Relaxed surfaces of TcIr4 (I4/m)

Miller indices refer to the conventional cell with roughly a = 6.1 Å, c = 3.8 Å. A slab's termination, or an adsorbate's site, needn't be the most stable one. Unless it was free, the lattice is the bulk crystal's, which may come from another functional.

A (121) slab (24 Ir and 6 Tc atoms), relaxed in r2SCAN:
30
Lattice="4.7055 0 0 2.3463 6.788 0 0 0 25.5779" pbc="T T F"
Ir 3.166 0.009 7.287
Ir 0.776 1.337 7.311
Ir 3.115 2.736 7.29
Tc 5.494 4.071 7.338
Ir 3.095 5.435 7.304
Ir 4.711 5.449 9.423
Tc 7.045 6.787 9.431
Ir 2.349 1.338 9.505
Ir 4.731 2.711 9.456
Ir 2.324 4.074 9.454
Ir 1.539 0.006 11.684
Ir 3.917 1.374 11.668
Tc 1.563 2.705 11.664
Ir 3.92 4.051 11.695
Ir 6.289 5.418 11.668
Ir 0.808 1.343 13.894
Ir 3.109 2.719 13.91
Ir 5.478 4.086 13.883
Tc 3.129 5.431 13.914
Ir 5.481 6.763 13.91
Ir 4.702 0.011 16.073
Tc 2.353 1.35 16.147
Ir 2.369 4.063 16.124
Ir 4.667 5.426 16.121
Ir 4.687 2.688 16.155
Tc 3.904 4.065 18.24
Ir 1.57 0.012 18.267
Ir 3.886 1.34 18.291
Ir 1.598 2.702 18.274
Ir 6.283 5.4 18.288

A (231) slab (28 Ir and 7 Tc atoms), relaxed in r2SCAN with the first 13 atoms held:
35
Lattice="4.7055 0 0 -0.795 9.7556 0 0 0 24.8979" pbc="T T F"
Ir 1.591 5.777 10.604
Ir 3.915 4.453 10.947
Tc 1.564 3.145 11.226
Ir 3.919 1.837 11.506
Ir 1.537 0.513 11.849
Ir 3.155 8.923 12.147
Ir 0.774 7.599 12.49
Tc 3.128 6.291 12.769
Ir 0.777 4.983 13.049
Ir 3.102 3.658 13.392
Ir 0.809 2.312 13.69
Ir 3.133 0.988 14.033
Tc -0.013 9.436 14.312
Ir 0.813 0.699 7.378
Ir 2.363 9.222 7.598
Ir -0.028 7.922 7.902
Tc 2.359 6.64 8.246
Ir -0.02 5.323 8.491
Ir 2.368 3.992 8.825
Ir 0.028 2.672 9.035
Ir 2.346 1.36 9.388
Tc 4.7 0.011 9.659
Ir 1.566 8.459 9.978
Ir 3.883 7.119 10.301
Ir 2.347 8.123 14.574
Ir -0.037 6.786 14.91
Ir 2.387 5.451 15.233
Ir -0.076 4.048 15.68
Tc 2.308 2.819 15.824
Ir 0.014 1.439 16.111
Ir 2.312 0.149 16.426
Ir 3.91 8.598 16.692
Ir 1.577 7.309 17.025
Tc 3.941 5.933 17.266
Ir 1.549 4.784 17.579

A (120) slab (32 Ir and 8 Tc atoms), relaxed in r2SCAN:
40
Lattice="3.8367 0 0 0 13.5872 0 0 0 24.0124" pbc="T T F"
Ir 0 2.729 7.386
Tc 0 5.438 7.423
Ir 0 8.2 7.36
Ir 0 10.839 7.372
Ir 0 13.584 7.402
Ir 1.918 4.081 8.521
Ir 1.918 6.787 8.468
Tc 1.918 9.508 8.464
Ir 1.918 1.365 8.587
Ir 1.918 12.237 8.627
Ir 0 2.692 10.033
Ir 0 5.407 9.966
Ir 0 8.163 10.015
Ir 0 10.905 9.963
Tc 0 13.581 9.971
Ir 1.918 1.371 11.343
Ir 1.918 9.48 11.326
Tc 1.918 4.087 11.379
Ir 1.918 6.785 11.372
Ir 1.918 12.249 11.358
Ir 0 5.444 12.64
Tc 0 8.141 12.633
Ir 0 2.748 12.686
Ir 0 10.857 12.669
Ir 0 13.566 12.654
Ir 1.918 1.324 14.049
Ir 1.918 4.065 13.998
Ir 1.918 6.821 14.047
Ir 1.918 9.536 13.979
Tc 1.918 12.235 14.041
Ir 0 10.863 15.425
Ir 0 13.578 15.385
Tc 0 2.72 15.548
Ir 0 5.442 15.544
Ir 0 8.147 15.492
Ir 1.918 1.39 16.641
Tc 1.918 6.79 16.59
Ir 1.918 9.5 16.626
Ir 1.918 12.232 16.61
Ir 1.918 4.029 16.652

A (301) slab (24 Ir and 6 Tc atoms), relaxed in r2SCAN:
30
Lattice="6.0764 0 0 3.0382 6.5078 0 0 0 24.7881" pbc="T T F"
Ir 3.548 2.213 7.364
Ir 7.824 4.191 7.699
Tc 6.092 6.237 8.064
Ir 1.202 1.715 8.322
Ir 5.437 3.659 8.609
Ir 3.687 5.622 8.98
Ir 4.891 1.095 9.315
Tc 3.027 3.117 9.641
Ir 7.327 5.118 10.066
Ir 2.398 0.579 10.411
Ir 6.694 2.552 10.846
Ir 4.82 4.513 11.15
Tc 9.11 6.503 11.501
Ir 4.271 1.988 11.852
Ir 2.42 3.971 12.232
Ir 6.695 5.929 12.556
Ir 1.806 1.405 12.936
Tc 6.081 3.397 13.287
Ir 4.294 5.388 13.639
Ir 5.459 0.841 13.942
Ir 3.679 2.814 14.377
Ir 7.864 4.782 14.722
Tc 3.049 0.276 15.147
Ir 1.186 2.298 15.473
Ir 5.427 4.279 15.808
Ir 3.677 6.241 16.179
Ir 4.875 1.678 16.466
Tc 3.022 3.664 16.724
Ir 7.367 5.71 17.089
Ir 2.528 1.18 17.424
